Relaxed structures from a DFT study of C at the asymmetric 52.2° grain boundary (3 -4 0)/(2 -11 10) (Σ75) in CsCl-type NiAl

They can include metastable forms and reference structures, such as a clean host or a free molecule. Learned potentials proposed many of the starting structures, and made any amorphous part.

A form of the boundary (Al155C8Ni155), relaxed in r2SCAN:
318
Lattice="8.5913 0 0.0064 -2.8638 14.3188 -0.0016 0.1025 -5.5595 30.4518" pbc="T T T"
Al 0 0 0
Al 2.866 0.007 0.005
Ni -1.431 12.318 0.182
Ni 1.422 12.305 0.179
Ni 4.3 12.3 0.21
Al -0.017 10.304 0.514
Al 2.858 10.302 0.528
Al 5.745 10.306 0.521
Ni -1.424 8.28 0.873
Ni 1.412 8.288 0.863
Ni 4.307 8.298 0.86
Al -0.004 6.284 1.146
Al 2.865 6.3 1.139
Al 5.737 6.298 1.154
Ni 1.435 4.278 1.435
Ni 4.313 4.301 1.451
Ni 7.147 4.278 1.48
Al -0.005 2.286 1.81
Al 2.88 2.296 1.817
Al 5.713 2.293 1.832
Ni 4.29 0.279 2.043
Ni 7.142 0.275 2.033
Ni 1.446 0.311 2.056
Al -0.016 12.604 2.217
Al 2.843 12.586 2.2
Al 5.749 12.606 2.224
Ni -1.426 10.594 2.508
Ni 1.385 10.586 2.47
Ni 4.332 10.58 2.5
Al 2.848 8.602 2.833
Al -0.007 8.589 2.88
Al 5.763 8.595 2.873
Ni 1.426 6.582 3.148
Ni 4.302 6.624 3.131
Ni -1.415 6.565 3.161
Al 0.021 4.558 3.42
Al 2.892 4.573 3.396
Al 5.713 4.594 3.477
Ni 1.456 2.567 3.849
Ni 7.117 2.591 3.867
Al -0.029 0.578 4.04
Ni 4.303 2.623 3.984
Al 2.881 0.592 4.096
Al 5.709 0.6 4.078
Ni 1.405 12.901 4.209
Ni 4.271 12.868 4.164
Ni -1.411 12.925 4.267
Al 2.819 10.857 4.383
Al -0.026 10.896 4.495
Al 5.784 10.872 4.507
Ni 4.31 8.887 4.845
Ni 1.391 8.893 4.931
Ni -1.358 8.898 5.003
Al 5.755 6.924 5.134
Al 2.845 6.956 5.064
Al 0.011 6.904 5.151
Ni 1.498 4.851 5.329
Ni 7.231 4.892 5.362
Ni 4.253 4.982 5.441
Al -0.016 2.83 5.828
Al 2.804 2.677 5.943
Al 5.761 2.911 6.007
Ni 1.295 0.773 6.071
Ni 7.165 0.836 6.103
Ni 4.37 0.885 6.224
Al 5.619 13.065 6.164
Al 2.875 13.154 6.152
Al 2.902 -1.088 6.313
Ni 1.465 11.145 6.314
Ni 4.167 11.112 6.258
Ni -1.341 11.209 6.54
C 2.761 5.564 6.762
Al 2.89 9.164 6.915
Al 5.75 9.168 6.869
C 2.384 4.264 7.126
Ni 4.018 6.912 7.227
Ni 1.476 7.193 7.177
Al 0.134 5.169 7.255
Al 5.862 5.326 7.278
Al 0.127 9.413 7.342
Ni -1.105 7.295 7.356
C 5.7 3.428 7.997
C 5.637 7.534 8.104
Ni 7.187 -0.82 8.276
Ni 2.526 0.659 8.334
Al 0.085 1.19 8.297
Ni 6.263 1.616 8.326
Ni 5.362 11.059 8.258
Al 2.889 11.463 8.27
Al 1.111 -1.416 8.409
Ni 0.45 12.005 8.364
Al 4.735 -0.237 8.458
Ni 1.364 3.408 8.601
Al 3.934 2.594 8.701
Al 7.513 3.726 9.062
Al 2.849 5.339 9.07
Ni 5.165 4.644 9.418
Ni 0.512 5.998 9.402
Al 2.066 7.98 9.444
Al 6.779 6.54 9.552
Ni 4.423 7.153 9.632
Ni -0.316 8.516 9.73
Al 5.85 9.183 9.656
Ni 3.505 9.906 9.971
Al 1.042 10.488 10.037
Ni -1.359 11.186 10.11
Ni 5.245 -1.747 10.324
Al 4.814 12 10.275
Al 2.882 -1.029 10.361
Ni 0.49 -0.279 10.419
Al 6.697 0.309 10.458
Al 1.947 1.671 10.548
Ni 4.298 0.965 10.576
Ni -0.414 2.255 10.812
Ni 3.368 3.633 10.948
Al 5.753 2.894 10.994
Al 1 4.28 11.033
Ni 7.207 4.876 11.24
Ni 2.441 6.305 11.314
Al 4.819 5.638 11.484
Al 0.067 6.948 11.559
Ni 6.28 7.662 11.628
Al 3.903 8.282 11.734
Ni 1.543 8.911 11.782
Al -0.861 9.605 11.878
Ni 5.355 10.289 11.962
Al 2.935 10.953 12.113
Al 1.003 -1.987 12.242
Ni 0.519 11.641 12.166
Ni 7.173 -1.314 12.387
Al 4.799 -0.658 12.457
Ni 2.415 0.041 12.491
Al 0.041 0.666 12.631
Ni 6.248 1.305 12.753
Al 3.864 2.012 12.806
Ni 1.504 2.669 12.827
Al -0.889 3.301 13.029
Ni 5.328 3.993 13.211
Al 2.92 4.671 13.204
Ni 0.534 5.302 13.28
Al 6.753 6.005 13.437
Ni 4.363 6.686 13.593
Al 1.978 7.314 13.607
Ni -0.41 8.015 13.705
Al 5.794 8.69 13.819
Ni 3.399 9.325 13.918
Al 1.023 10.003 13.978
Ni -1.371 10.7 14.045
Al 4.831 11.348 14.179
Ni 5.299 -2.31 14.287
Al 2.92 -1.615 14.346
Ni 0.541 -0.965 14.441
Al 6.736 -0.309 14.573
Ni 4.359 0.387 14.642
Al 1.972 1.049 14.697
Ni -0.423 1.693 14.831
Al 5.788 2.372 14.96
Ni 3.41 3.056 15.021
Al 1.023 3.699 15.08
Ni -1.369 4.38 15.226
Al 4.83 5.061 15.372
Ni 2.442 5.705 15.431
Al 0.065 6.389 15.492
Ni 6.275 7.067 15.621
Al 3.881 7.712 15.755
Ni 1.493 8.373 15.81
Al -0.883 9.07 15.879
Ni 5.312 9.725 16.011
Al 2.933 10.376 16.106
Ni 0.553 11.07 16.165
Al 1.022 -2.587 16.273
Ni 7.224 -1.939 16.407
Al 4.83 -1.243 16.473
Ni 2.454 -0.565 16.534
Al 0.059 0.071 16.633
Ni 6.263 0.745 16.746
Al 3.874 1.447 16.845
Ni 1.489 2.075 16.859
Al -0.9 2.756 17.015
Ni 5.319 3.458 17.172
Al 2.933 4.09 17.248
Ni 0.525 4.768 17.241
Al 6.742 5.46 17.423
Ni 4.348 6.091 17.624
Al 1.988 6.749 17.646
Ni -0.396 7.455 17.699
Al 5.811 8.094 17.821
Ni 3.438 8.72 17.961
Al 1.053 9.419 17.995
Ni -1.32 10.075 18.065
Al 4.85 10.747 18.21
Ni 5.334 -2.88 18.286
Al 2.918 -2.192 18.339
Ni 0.498 -1.528 18.49
Al 6.714 -0.845 18.574
Ni 4.31 -0.151 18.67
Al 1.95 0.478 18.718
Ni -0.428 1.099 18.824
Al 5.786 1.813 18.893
Al 1.034 3.123 18.968
Ni 3.411 2.456 19.137
Ni -1.354 3.884 19.212
Al 4.853 4.48 19.419
Ni 2.485 5.127 19.504
Al 0.1 5.866 19.458
Ni 6.266 6.505 19.639
Al 3.906 7.09 19.904
Ni 1.555 7.795 19.876
Al -0.844 8.452 19.994
Ni 5.363 9.04 20.033
Al 2.971 9.79 20.091
Ni 0.607 10.508 20.128
Al 1.039 -3.239 20.177
Ni 7.212 -2.425 20.342
Al 4.811 -1.728 20.415
Ni 2.348 -1.145 20.481
Ni 6.169 0.244 20.722
Al 0.003 -0.422 20.796
Ni 1.43 1.608 20.82
Al -0.927 2.22 20.9
Al 3.786 0.78 21.007
Ni 5.341 2.763 21.049
Ni 0.688 4.117 21.034
Al 3.004 3.422 21.382
Al -1.661 5.034 21.39
Al 1.919 6.167 21.751
Ni 4.488 5.353 21.851
Al 1.118 8.998 21.994
Al 4.741 10.177 22.043
Ni 5.403 -3.244 22.087
Ni -0.41 7.144 22.126
Ni 3.326 8.102 22.118
Al 2.964 -2.703 22.182
Ni 0.491 -2.299 22.194
Al 5.767 7.57 22.155
Ni -1.334 9.58 22.176
C 0.216 1.227 22.348
C 0.152 5.332 22.455
Al 5.726 -0.653 23.11
Ni 6.957 1.466 23.096
Ni 1.834 1.849 23.225
Al -0.009 3.435 23.174
Al 5.719 3.592 23.197
Ni 4.376 1.568 23.275
C 3.469 4.496 23.326
Al 2.963 -0.403 23.537
Al 0.103 -0.407 23.583
C 3.092 3.197 23.69
Ni 7.194 -2.449 23.912
Ni 4.388 -2.385 24.138
Al 2.95 9.849 24.139
Ni 1.686 -2.351 24.194
Ni 1.482 7.876 24.228
Al 2.978 -4.393 24.3
Al 0.233 -4.305 24.288
Ni -1.313 7.925 24.349
Al 0.092 5.849 24.445
Ni 4.557 7.988 24.381
Al 3.048 6.083 24.509
Al 5.868 5.93 24.624
Ni 1.599 3.778 25.011
Ni -1.378 3.869 25.09
Ni 4.354 3.909 25.123
Al 0.098 1.836 25.318
Al 5.842 1.856 25.301
Ni 7.211 -0.137 25.449
Al 3.007 1.805 25.388
Ni 4.461 -0.132 25.521
Ni 1.542 -0.126 25.607
Al 0.068 -2.111 25.945
Al 5.878 -2.136 25.957
Al 3.033 -2.097 26.069
Ni 7.264 -4.165 26.185
Ni 4.448 -4.14 26.243
Ni 1.582 -4.107 26.288
Al 0.144 8.161 26.373
Al 2.972 8.169 26.356
Al 5.882 8.182 26.412
Ni 1.549 6.138 26.468
Ni -1.264 6.17 26.585
Ni 4.397 6.194 26.603
Al 0.14 4.167 26.975
Al 5.831 4.202 27.032
Al 2.96 4.188 27.056
Ni 1.551 2.137 27.321
Ni -1.324 2.196 27.285
Ni 4.426 2.179 27.304
Al 0.09 0.166 27.579
Al 3.005 0.159 27.619
Al 5.859 0.171 27.572
Ni 7.279 -1.834 27.944
Ni 1.52 -1.819 27.952
Ni 4.468 -1.825 27.982
Al 0.104 -3.846 28.228
Al 5.868 -3.844 28.235
Al 3.009 -3.826 28.252
Ni 4.406 8.45 28.396
Ni -1.29 8.486 28.419
Ni 1.563 8.482 28.409
Al 0.14 6.468 28.62
Al 2.972 6.464 28.635
Al 5.858 6.474 28.642
Ni -1.294 4.483 28.972
Ni 1.539 4.46 29.001
Ni 4.418 4.482 29.017
Al 0.116 2.462 29.298
Al 2.987 2.461 29.312
Al 5.857 2.476 29.306
Ni 1.546 0.463 29.592
Ni 4.44 0.473 29.589
Ni 7.277 0.481 29.579
Al 0.108 -1.546 29.931
Al 2.995 -1.541 29.924
Al 5.87 -1.544 29.938
Ni 1.553 -3.54 30.242
Ni 7.283 -3.557 30.27
Ni 4.431 -3.544 30.273
Al 2.987 8.754 30.447

A form of the boundary (Al155C8Ni155), relaxed in r2SCAN:
318
Lattice="8.5913 0 0.0049 -2.8638 14.3188 0.0052 0.0068 -5.8239 30.47" pbc="T T T"
Al 0 0 0
Al 2.87 0.009 0.004
Ni -1.422 12.325 0.197
Ni 1.418 12.302 0.198
Ni 4.298 12.3 0.22
Al -0.015 10.305 0.523
Al 2.852 10.302 0.539
Al 5.753 10.311 0.52
Ni -1.428 8.281 0.861
Ni 1.409 8.284 0.874
Ni 4.312 8.305 0.857
Al -0.012 6.284 1.147
Al 2.868 6.302 1.129
Al 5.734 6.299 1.155
Ni 1.435 4.283 1.414
Ni 4.321 4.302 1.439
Ni 7.13 4.278 1.487
Al -0.012 2.286 1.797
Al 2.889 2.292 1.798
Al 5.713 2.288 1.829
Ni 4.297 0.271 2.05
Ni 7.146 0.271 2.032
Ni 1.447 0.312 2.052
Al -0.013 12.604 2.234
Al 2.849 12.584 2.214
Al 5.753 12.608 2.231
Ni -1.427 10.589 2.502
Ni 1.384 10.58 2.501
Ni 4.336 10.58 2.497
Al 2.855 8.6 2.836
Al -0.02 8.588 2.875
Al 5.757 8.588 2.87
Ni 1.422 6.598 3.129
Ni 4.295 6.613 3.128
Ni -1.427 6.564 3.176
Al 0.005 4.561 3.403
Al 2.893 4.579 3.366
Al 5.703 4.587 3.512
Ni 1.458 2.575 3.797
Ni 7.119 2.591 3.871
Ni 4.302 2.606 3.976
Al -0.005 0.591 4.052
Al 2.893 0.594 4.094
Al 5.719 0.59 4.088
Ni 1.411 12.877 4.225
Ni 4.287 12.88 4.179
Ni -1.404 12.937 4.285
Al 2.85 10.854 4.402
Al -0.044 10.88 4.519
Al 5.775 10.87 4.489
Ni 4.317 8.872 4.849
Ni 1.389 8.9 4.897
Ni -1.399 8.867 4.98
Al 0.007 6.907 5.148
Al 2.814 6.946 5.072
Al 5.721 6.872 5.143
Ni 1.507 4.845 5.273
Ni 7.265 4.903 5.406
Ni 4.112 4.926 5.483
Al 0.015 2.841 5.8
Al 2.809 2.882 5.888
Al 5.75 2.875 5.982
Ni 1.427 0.826 6.133
Ni 7.215 0.845 6.115
Ni 4.34 0.809 6.186
Al 2.898 13.137 6.167
Al 5.664 13.112 6.163
Al 2.895 -1.202 6.313
Ni 1.493 11.097 6.319
Ni 4.228 11.12 6.283
Ni -1.454 11.137 6.539
C 2.628 5.531 6.74
Al 2.897 9.134 6.917
Al 5.739 9.058 6.885
Ni 3.969 6.896 7.172
Ni 1.432 7.215 7.185
Al 0.313 5.081 7.261
Al 5.787 5.262 7.269
Ni -1.129 7.161 7.336
Al 0.083 9.364 7.3
C 2.028 2.022 7.606
C 5.616 3.338 7.964
C 5.608 7.419 8.112
Ni 7.2 -0.915 8.267
Ni 2.525 0.305 8.343
Al 0.073 1.113 8.341
Ni 6.214 1.541 8.312
Ni 5.283 10.881 8.32
Al 2.856 11.393 8.286
Ni 0.41 11.938 8.377
Al 4.757 -0.357 8.482
Al -1.828 12.692 8.463
Al 3.821 2.448 8.685
Ni 1.209 3.312 8.811
Al 2.762 5.248 8.818
Al 7.434 3.671 9.048
Ni 5.059 4.519 9.385
Ni 0.455 5.837 9.432
Al 6.728 6.416 9.55
Al 2.036 7.863 9.46
Ni 4.359 7.01 9.611
Ni -0.333 8.364 9.709
Al 5.804 9.023 9.68
Ni 3.457 9.795 9.976
Al 0.994 10.376 10.03
Ni -1.405 11.014 10.147
Al 4.77 11.881 10.307
Ni 5.21 -1.864 10.362
Al 2.836 -1.178 10.402
Ni 0.429 -0.387 10.428
Al 6.644 0.193 10.468
Ni 4.245 0.853 10.574
Al 1.891 1.526 10.638
Ni -0.49 2.142 10.802
Ni 3.284 3.511 10.909
Al 5.681 2.784 10.983
Al 0.935 4.167 11.103
Ni 7.135 4.765 11.253
Ni 2.41 6.159 11.266
Al 4.763 5.504 11.473
Al 0.031 6.823 11.571
Ni 6.235 7.512 11.645
Al 3.86 8.144 11.722
Ni 1.508 8.791 11.777
Al -0.896 9.454 11.892
Ni 5.312 10.142 11.973
Al 2.889 10.829 12.124
Ni 0.465 11.505 12.194
Al 0.951 -2.118 12.26
Ni 7.124 -1.424 12.397
Al 4.746 -0.774 12.475
Ni 2.363 -0.092 12.527
Al -0.009 0.549 12.643
Ni 6.207 1.2 12.743
Al 3.81 1.893 12.811
Ni 1.45 2.549 12.884
Al -0.945 3.186 13.037
Ni 5.271 3.865 13.206
Al 2.87 4.548 13.201
Ni 0.483 5.184 13.318
Al 6.702 5.875 13.45
Ni 4.318 6.558 13.587
Al 1.94 7.185 13.6
Ni -0.446 7.877 13.723
Al 5.754 8.555 13.829
Ni 3.364 9.197 13.903
Al 0.981 9.871 13.991
Ni -1.418 10.565 14.064
Al 4.782 11.222 14.185
Ni 5.248 -2.432 14.292
Al 2.865 -1.741 14.371
Ni 0.477 -1.09 14.456
Al 6.677 -0.425 14.579
Ni 4.301 0.266 14.658
Al 1.917 0.921 14.724
Ni -0.478 1.575 14.836
Al 5.733 2.247 14.957
Ni 3.356 2.931 15.037
Al 0.971 3.577 15.108
Ni -1.42 4.255 15.236
Al 4.78 4.933 15.365
Ni 2.396 5.579 15.436
Al 0.019 6.262 15.516
Ni 6.23 6.934 15.637
Al 3.834 7.588 15.749
Ni 1.451 8.244 15.814
Al -0.925 8.934 15.894
Ni 5.274 9.599 16.017
Al 2.887 10.251 16.102
Ni 0.504 10.941 16.181
Al 0.97 -2.712 16.288
Ni 7.17 -2.055 16.409
Al 4.771 -1.362 16.482
Ni 2.388 -0.687 16.569
Al -0.002 -0.046 16.644
Ni 6.198 0.633 16.75
Al 3.812 1.325 16.872
Ni 1.433 1.951 16.886
Al -0.951 2.634 17.023
Ni 5.269 3.325 17.154
Al 2.881 3.961 17.271
Ni 0.481 4.644 17.267
Al 6.696 5.324 17.436
Ni 4.302 5.96 17.589
Al 1.942 6.616 17.661
Ni -0.456 7.309 17.73
Al 5.76 7.96 17.83
Ni 3.389 8.602 17.946
Al 1.006 9.283 17.997
Ni -1.373 9.933 18.076
Al 4.8 10.628 18.212
Ni 5.286 -2.996 18.279
Al 2.863 -2.32 18.349
Ni 0.439 -1.633 18.5
Al 6.648 -0.944 18.581
Ni 4.244 -0.281 18.696
Al 1.892 0.365 18.751
Ni -0.483 0.997 18.827
Al 5.721 1.686 18.901
Al 0.989 3.005 19
Ni 3.342 2.35 19.207
Ni -1.384 3.745 19.22
Al 4.817 4.342 19.37
Al 0.07 5.725 19.49
Ni 2.468 4.998 19.563
Ni 6.241 6.367 19.67
Al 3.861 6.983 19.835
Ni 1.507 7.656 19.899
Al -0.893 8.317 20.005
Ni 5.322 8.896 20.045
Al 2.915 9.687 20.071
Ni 0.542 10.374 20.111
Al 0.981 -3.371 20.166
Ni 7.156 -2.505 20.326
Al 4.758 -1.867 20.443
Ni 2.294 -1.286 20.497
Al -0.052 -0.513 20.793
Ni 6.085 0.146 20.764
Ni 1.392 1.499 20.862
Al -0.976 2.093 20.923
Al 3.716 0.646 21.013
Ni 5.297 2.673 21.04
Ni 0.692 3.99 21.088
Al -1.683 4.838 21.425
Al 2.989 3.262 21.654
Ni 4.543 5.197 21.662
Al 1.931 6.061 21.787
Al 7.58 -4.183 22.01
Al 0.995 8.867 21.991
Ni 5.342 -3.429 22.096
Al 5.679 7.396 22.132
Ni 3.227 8.205 22.13
Al 2.895 -2.884 22.186
Ni 0.469 -2.372 22.153
Ni -0.463 6.968 22.161
Ni -1.449 9.425 22.205
C 0.144 1.09 22.361
C 0.136 5.171 22.509
C 3.724 6.488 22.867
Ni 6.881 1.349 23.136
Al 5.669 -0.855 23.172
Al -0.035 3.247 23.204
Al 5.439 3.428 23.212
Ni 4.32 1.295 23.288
Ni 1.782 1.614 23.301
Al 2.855 -0.624 23.556
Al 0.013 -0.549 23.588
C 3.124 2.978 23.733
Ni 7.206 -2.628 23.933
Al 5.72 -4.607 24.155
Ni 1.523 -2.611 24.19
Ni 4.258 -2.587 24.154
Al 0.088 -4.603 24.309
Al 2.854 -4.628 24.305
Ni 1.412 7.701 24.287
Ni 4.325 7.684 24.34
Ni -1.463 7.665 24.357
Al 0.001 5.635 24.491
Al 2.943 5.627 24.585
Al 5.736 5.668 24.673
Ni 1.639 3.583 24.99
Ni -1.514 3.607 25.067
Ni 4.244 3.665 25.2
Al 0.031 1.637 25.33
Al 5.744 1.603 25.324
Al 2.938 1.563 25.401
Ni 7.151 -0.358 25.493
Ni 1.434 -0.363 25.623
Ni 4.363 -0.39 25.576
Al -0.024 -2.361 25.984
Al 5.796 -2.37 25.953
Al 2.902 -2.344 26.07
Ni 4.341 -4.368 26.248
Ni 7.155 -4.428 26.188
Ni 1.464 -4.37 26.294
Al 0.032 7.919 26.385
Al 2.859 7.916 26.378
Al 5.757 7.919 26.42
Ni 1.449 5.904 26.496
Ni -1.368 5.918 26.602
Ni 4.293 5.934 26.675
Al 0.049 3.923 26.961
Al 2.858 3.931 27.106
Al 5.746 3.948 27.07
Ni -1.413 1.945 27.292
Ni 1.456 1.897 27.345
Ni 4.329 1.911 27.344
Al -0.006 -0.078 27.603
Al 2.897 -0.091 27.637
Al 5.771 -0.078 27.598
Ni 1.416 -2.071 27.976
Ni 4.367 -2.07 27.972
Ni 7.178 -2.079 27.97
Al -0.001 -4.099 28.241
Al 5.765 -4.094 28.238
Al 2.903 -4.075 28.259
Ni -1.394 8.238 28.44
Ni 1.454 8.238 28.423
Ni 4.304 8.198 28.42
Al 0.038 6.222 28.643
Al 2.863 6.217 28.675
Al 5.764 6.223 28.676
Ni -1.379 4.231 28.986
Ni 1.43 4.207 29.034
Ni 4.316 4.226 29.059
Al 0.017 2.211 29.318
Al 2.884 2.207 29.343
Al 5.764 2.226 29.325
Ni 1.439 0.204 29.616
Ni 4.342 0.225 29.599
Ni 7.18 0.229 29.612
Al 2.9 -1.793 29.934
Al 5.766 -1.795 29.95
Al -0.001 -1.801 29.953
Ni 1.453 -3.79 30.253
Ni 4.333 -3.792 30.274
Ni 7.174 -3.815 30.276
Al 5.746 -5.818 30.464
